Relaxed structures from a DFT study of an adlayer of CHC on Ir(211)

They can include metastable forms and reference structures, such as a clean host or a free molecule. Learned potentials proposed many of the starting structures, and made any amorphous part.

A slab (C24H12Ir72), relaxed in rev-vdW-DF2 with the first 36 atoms held:
108
Lattice="10.5678 0 0 -2.1136 10.3543 0 0 0 27.5" pbc="T T F"
Ir 9.511 0.863 6
Ir 7.397 2.589 6
Ir 5.284 4.314 6
Ir 3.17 6.04 6
Ir 1.057 7.766 6
Ir -1.057 9.492 6
Ir 3.523 0 6.788
Ir 1.409 1.726 6.788
Ir -0.705 3.451 6.788
Ir 7.75 5.177 6.788
Ir 5.636 6.903 6.788
Ir 3.523 8.629 6.788
Ir 5.988 0.863 7.575
Ir 3.875 2.589 7.575
Ir 1.761 4.314 7.575
Ir -0.352 6.04 7.575
Ir 8.102 7.766 7.575
Ir 5.988 9.492 7.575
Ir 0 0 8.363
Ir 8.454 1.726 8.363
Ir 6.341 3.451 8.363
Ir 4.227 5.177 8.363
Ir 2.114 6.903 8.363
Ir 0 8.629 8.363
Ir 2.466 0.863 9.151
Ir 0.352 2.589 9.151
Ir 8.806 4.314 9.151
Ir 6.693 6.04 9.151
Ir 4.579 7.766 9.151
Ir 2.466 9.492 9.151
Ir 7.045 0 9.938
Ir 4.932 1.726 9.938
Ir 2.818 3.451 9.938
Ir 0.705 5.177 9.938
Ir -1.409 6.903 9.938
Ir 7.045 8.629 9.938
Ir 7.399 2.595 10.648
Ir 9.504 0.876 10.662
Ir 5.283 4.312 10.695
Ir 3.169 6.052 10.667
Ir 1.041 7.765 10.709
Ir -1.043 9.485 10.652
Ir 3.513 0.002 11.514
Ir 1.438 1.746 11.474
Ir -0.708 3.47 11.496
Ir 7.763 5.19 11.513
Ir 5.643 6.9 11.495
Ir 3.534 8.623 11.527
Ir 1.75 4.336 12.235
Ir 8.125 7.799 12.222
Ir 5.977 0.832 12.256
Ir 3.846 2.558 12.274
Ir -0.395 6.027 12.3
Ir 5.955 9.449 12.287
Ir 0.005 0.043 12.921
Ir 6.334 3.411 13.028
Ir 8.383 1.745 13.079
Ir 4.222 5.203 13.091
Ir 2.132 6.95 13.067
Ir -0.116 8.642 13.182
Ir 0.361 2.508 13.875
Ir 6.855 5.87 14.024
Ir 2.373 9.499 14.002
Ir 4.601 7.728 14.298
C 9.689 1.04 14.453
Ir 8.856 4.096 14.48
C 5.469 4.463 14.521
C 1.159 7.971 14.577
Ir 7.256 8.704 14.64
Ir 4.976 1.733 14.67
Ir 0.832 5.276 14.678
C 2.892 5.682 14.708
Ir 2.217 0.647 14.788
C 7.023 2.126 14.76
Ir 2.87 3.56 14.776
Ir 7.132 0.026 14.967
C -1.297 8.608 14.994
C 9.15 0.227 15.504
C 4.793 3.67 15.539
C 3.602 6.595 15.511
C 6.211 7.308 15.485
C 1.421 2.273 15.574
C 7.739 3.021 15.589
C 0.679 7.109 15.637
C 3.917 0.323 15.738
Ir 9.09 6.583 15.677
C -0.835 9.66 15.803
C -0.655 4.724 16.031
C 6.987 6.304 16.085
H 9.388 0.409 16.558
C 1.438 3.191 16.642
H 4.976 3.837 16.612
H 3.688 6.539 16.607
C 4.315 10.018 16.567
H 7.648 3.064 16.684
C 0.564 4.391 16.706
H 1.079 7.224 16.655
H 6.683 5.607 16.874
H -0.968 9.642 16.895
C 2.057 10.238 17.063
H 2.015 2.966 17.547
H 0.825 5.08 17.521
C 3.343 9.89 17.512
C -1.397 7.138 17.564
H 1.219 10.158 17.768
H 3.54 9.533 18.524
C -1.324 7.445 18.745
H -1.291 7.702 19.784

A slab (C24H12Ir72), relaxed in rev-vdW-DF2 with the first 36 atoms held:
108
Lattice="10.5678 0 0 -2.1136 10.3543 0 0 0 27.5" pbc="T T F"
Ir 9.511 0.863 6
Ir 7.397 2.589 6
Ir 5.284 4.314 6
Ir 3.17 6.04 6
Ir 1.057 7.766 6
Ir -1.057 9.492 6
Ir 3.523 0 6.788
Ir 1.409 1.726 6.788
Ir -0.705 3.451 6.788
Ir 7.75 5.177 6.788
Ir 5.636 6.903 6.788
Ir 3.523 8.629 6.788
Ir 5.988 0.863 7.575
Ir 3.875 2.589 7.575
Ir 1.761 4.314 7.575
Ir -0.352 6.04 7.575
Ir 8.102 7.766 7.575
Ir 5.988 9.492 7.575
Ir 0 0 8.363
Ir 8.454 1.726 8.363
Ir 6.341 3.451 8.363
Ir 4.227 5.177 8.363
Ir 2.114 6.903 8.363
Ir 0 8.629 8.363
Ir 2.466 0.863 9.151
Ir 0.352 2.589 9.151
Ir 8.806 4.314 9.151
Ir 6.693 6.04 9.151
Ir 4.579 7.766 9.151
Ir 2.466 9.492 9.151
Ir 7.045 0 9.938
Ir 4.932 1.726 9.938
Ir 2.818 3.451 9.938
Ir 0.705 5.177 9.938
Ir -1.409 6.903 9.938
Ir 7.045 8.629 9.938
Ir 7.391 2.597 10.646
Ir 9.515 0.871 10.682
Ir 5.284 4.323 10.677
Ir 3.17 6.052 10.652
Ir 1.062 7.766 10.687
Ir -1.06 9.492 10.653
Ir 3.523 0 11.493
Ir 1.436 1.727 11.505
Ir -0.701 3.463 11.487
Ir 7.747 5.192 11.528
Ir 5.634 6.909 11.493
Ir 3.524 8.631 11.555
Ir 5.992 0.849 12.254
Ir 3.859 2.561 12.261
Ir 1.765 4.293 12.252
Ir -0.395 6.01 12.293
Ir 8.098 7.753 12.257
Ir 5.969 9.471 12.279
Ir 0.011 0.021 13.014
Ir 6.357 3.439 13.014
Ir 2.097 6.864 13.035
Ir 8.416 1.739 13.053
Ir 4.169 5.188 13.074
Ir -0.046 8.654 13.07
Ir 0.299 2.617 13.955
Ir 2.345 0.923 14.149
Ir 6.705 5.99 14.072
Ir 4.497 7.792 14.139
Ir 2.463 9.443 14.075
Ir 8.723 4.308 14.223
C 9.693 1.102 14.518
C 5.429 4.491 14.475
C 1.191 7.942 14.493
Ir 4.986 1.846 14.687
Ir 7.114 8.773 14.691
C -1.413 9.129 14.747
Ir 7.092 0.114 14.818
C 7.012 2.215 14.761
Ir 0.788 5.289 14.777
C 2.843 5.665 14.792
Ir -1.378 7.014 14.841
Ir 2.862 3.528 14.918
C -0.726 10.131 15.449
C 9.052 0.299 15.526
C 3.798 0.519 15.536
C 7.779 3.14 15.485
C 4.836 3.708 15.53
C -0.363 3.755 15.454
C 3.536 6.67 15.467
C 0.569 7.182 15.544
C 5.935 7.445 15.545
C 6.278 6.267 16.064
C 2.032 9.709 16.076
H -0.66 10.191 16.543
H 9.225 0.452 16.6
H 7.989 3.037 16.56
C 2.128 3.276 16.573
H 5.054 3.857 16.593
H 3.565 6.809 16.556
H 0.729 7.369 16.612
C 8.752 6.835 16.745
C 4.567 10.115 16.703
C 0.014 4.122 16.753
H 6.257 5.636 16.942
H 1.971 9.066 16.943
H -0.644 4.784 17.333
C 1.141 3.462 17.439
C 4.393 9.91 17.902
C 8.561 6.788 17.959
H 1.137 3.231 18.505
H 4.212 9.741 18.944
H 8.331 6.774 19.005

A slab (C24H12Ir72), relaxed in rev-vdW-DF2 with the first 36 atoms held:
108
Lattice="10.5678 0 0 -2.1136 10.3543 0 0 0 27.5" pbc="T T F"
Ir 9.511 0.863 6
Ir 7.397 2.589 6
Ir 5.284 4.314 6
Ir 3.17 6.04 6
Ir 1.057 7.766 6
Ir -1.057 9.492 6
Ir 3.523 0 6.788
Ir 1.409 1.726 6.788
Ir -0.705 3.451 6.788
Ir 7.75 5.177 6.788
Ir 5.636 6.903 6.788
Ir 3.523 8.629 6.788
Ir 5.988 0.863 7.575
Ir 3.875 2.589 7.575
Ir 1.761 4.314 7.575
Ir -0.352 6.04 7.575
Ir 8.102 7.766 7.575
Ir 5.988 9.492 7.575
Ir 0 0 8.363
Ir 8.454 1.726 8.363
Ir 6.341 3.451 8.363
Ir 4.227 5.177 8.363
Ir 2.114 6.903 8.363
Ir 0 8.629 8.363
Ir 2.466 0.863 9.151
Ir 0.352 2.589 9.151
Ir 8.806 4.314 9.151
Ir 6.693 6.04 9.151
Ir 4.579 7.766 9.151
Ir 2.466 9.492 9.151
Ir 7.045 0 9.938
Ir 4.932 1.726 9.938
Ir 2.818 3.451 9.938
Ir 0.705 5.177 9.938
Ir -1.409 6.903 9.938
Ir 7.045 8.629 9.938
Ir 7.401 2.6 10.646
Ir 9.516 0.865 10.684
Ir 5.289 4.314 10.683
Ir 3.176 6.043 10.655
Ir 1.063 7.763 10.687
Ir -1.065 9.493 10.658
Ir 3.521 0.001 11.486
Ir 1.423 1.729 11.496
Ir -0.704 3.454 11.487
Ir 7.747 5.191 11.53
Ir 5.634 6.903 11.502
Ir 3.548 8.632 11.497
Ir 5.986 0.855 12.234
Ir 1.752 4.309 12.237
Ir 3.833 2.568 12.273
Ir -0.394 6.018 12.292
Ir 8.096 7.755 12.262
Ir 5.966 9.476 12.275
Ir 10.555 0.04 13.028
Ir 6.332 3.454 13.012
Ir 2.099 6.936 13.02
Ir 8.362 1.725 13.112
Ir 4.128 5.177 13.114
Ir -0.071 8.654 13.091
Ir 0.322 2.602 13.95
Ir 2.413 9.509 13.938
Ir 6.705 5.953 14.072
Ir 4.475 7.823 14.066
Ir 2.387 0.864 14.197
Ir 8.762 4.291 14.206
C 9.673 1.109 14.538
C 5.391 4.46 14.5
C 1.226 7.996 14.537
Ir 4.979 1.757 14.634
Ir 0.773 5.24 14.663
Ir 7.116 8.749 14.708
C 7.05 2.154 14.771
C 2.842 5.611 14.787
C -1.401 9.073 14.777
Ir -1.344 6.98 14.867
Ir 7.092 0.062 15.038
Ir 2.84 3.486 15.04
C 7.665 3.225 15.437
C 3.426 6.734 15.382
C -0.792 10.145 15.447
C 3.838 0.305 15.505
C 4.834 3.637 15.548
C -0.357 3.755 15.511
C 0.61 7.156 15.532
C 5.873 7.398 15.479
C 9.093 0.277 15.571
C 6.215 6.254 16.056
H 3.28 7.034 16.43
H 7.518 3.453 16.505
H -0.923 10.349 16.521
H 9.336 0.428 16.631
C 2.025 3.103 16.593
H 5.102 3.755 16.605
H 0.809 7.284 16.605
C 4.131 10.048 16.578
C 8.816 6.669 16.759
C 3.94 0.017 16.887
C -0.243 3.543 16.9
H 6.223 5.666 16.963
C 3.064 9.956 17.426
C 0.968 3.061 17.454
H 3.089 0.172 17.562
H 9.521 3.872 17.571
C 8.646 6.509 17.966
H 1.076 2.838 18.517
H 3.175 9.664 18.473
H 8.463 6.408 19.016

A slab (C24H12Ir72), relaxed in rev-vdW-DF2 with the first 36 atoms held:
108
Lattice="10.5678 0 0 -2.1136 10.3543 0 0 0 27.5" pbc="T T F"
Ir 9.511 0.863 6
Ir 7.397 2.589 6
Ir 5.284 4.314 6
Ir 3.17 6.04 6
Ir 1.057 7.766 6
Ir -1.057 9.492 6
Ir 3.523 0 6.788
Ir 1.409 1.726 6.788
Ir -0.705 3.451 6.788
Ir 7.75 5.177 6.788
Ir 5.636 6.903 6.788
Ir 3.523 8.629 6.788
Ir 5.988 0.863 7.575
Ir 3.875 2.589 7.575
Ir 1.761 4.314 7.575
Ir -0.352 6.04 7.575
Ir 8.102 7.766 7.575
Ir 5.988 9.492 7.575
Ir 0 0 8.363
Ir 8.454 1.726 8.363
Ir 6.341 3.451 8.363
Ir 4.227 5.177 8.363
Ir 2.114 6.903 8.363
Ir 0 8.629 8.363
Ir 2.466 0.863 9.151
Ir 0.352 2.589 9.151
Ir 8.806 4.314 9.151
Ir 6.693 6.04 9.151
Ir 4.579 7.766 9.151
Ir 2.466 9.492 9.151
Ir 7.045 0 9.938
Ir 4.932 1.726 9.938
Ir 2.818 3.451 9.938
Ir 0.705 5.177 9.938
Ir -1.409 6.903 9.938
Ir 7.045 8.629 9.938
Ir 7.41 2.586 10.635
Ir 9.517 0.853 10.704
Ir 5.285 4.315 10.676
Ir 3.174 6.049 10.66
Ir 1.064 7.767 10.685
Ir -1.063 9.515 10.664
Ir 3.514 0.002 11.488
Ir -0.696 3.452 11.496
Ir 7.771 5.177 11.485
Ir 5.638 6.922 11.483
Ir 3.542 8.622 11.519
Ir 1.393 1.728 11.555
Ir 5.962 0.841 12.225
Ir 8.105 7.787 12.23
Ir 3.828 2.56 12.286
Ir 1.773 4.318 12.252
Ir -0.377 6.037 12.289
Ir 5.957 9.458 12.291
Ir 6.314 3.423 12.962
Ir 8.356 1.676 13.07
Ir 4.181 5.199 13.085
Ir 2.12 6.896 13.074
Ir 0 8.657 13.062
Ir 8.399 10.273 13.167
Ir 6.716 6.029 13.831
Ir 0.475 2.584 14.024
Ir 8.665 4.307 13.953
Ir 2.468 9.495 14.001
Ir 2.419 0.855 14.307
Ir 4.555 7.801 14.256
C 9.692 1.21 14.533
C 5.504 4.553 14.472
Ir 4.987 1.787 14.624
C 1.248 7.981 14.562
C 7.048 2.135 14.725
Ir -1.42 7.018 14.685
Ir 0.853 5.283 14.775
C 2.893 5.669 14.832
C -1.271 9.095 14.8
Ir 2.96 3.549 15
Ir 7.179 0.051 15.09
C 6.232 7.596 15.248
C 7.628 3.26 15.31
C -0.631 3.997 15.344
C 4.941 3.722 15.498
C 3.691 6.603 15.525
C 0.533 7.185 15.545
C 3.927 0.319 15.556
Ir 7.427 9.134 15.633
C -0.588 10.009 15.602
C 9.09 0.726 15.742
C 7.233 6.723 15.724
C 0.33 3.405 16.023
H 7.519 3.548 16.365
H 5.227 3.821 16.554
H 3.933 6.498 16.594
H 0.626 7.398 16.621
C 4.223 10.127 16.638
H 9.119 1.27 16.693
H 7.217 6.183 16.676
H -0.39 9.872 16.669
C 2.874 3.301 16.941
C 4.081 0.193 16.956
H 0.657 3.079 17.004
C 3.19 10.123 17.52
H 3.289 0.549 17.625
C 7.235 9.025 17.583
C 2.896 3.188 18.162
H 3.326 9.963 18.591
C 7.067 9.015 18.796
H 2.895 3.099 19.229
H 6.964 8.982 19.861
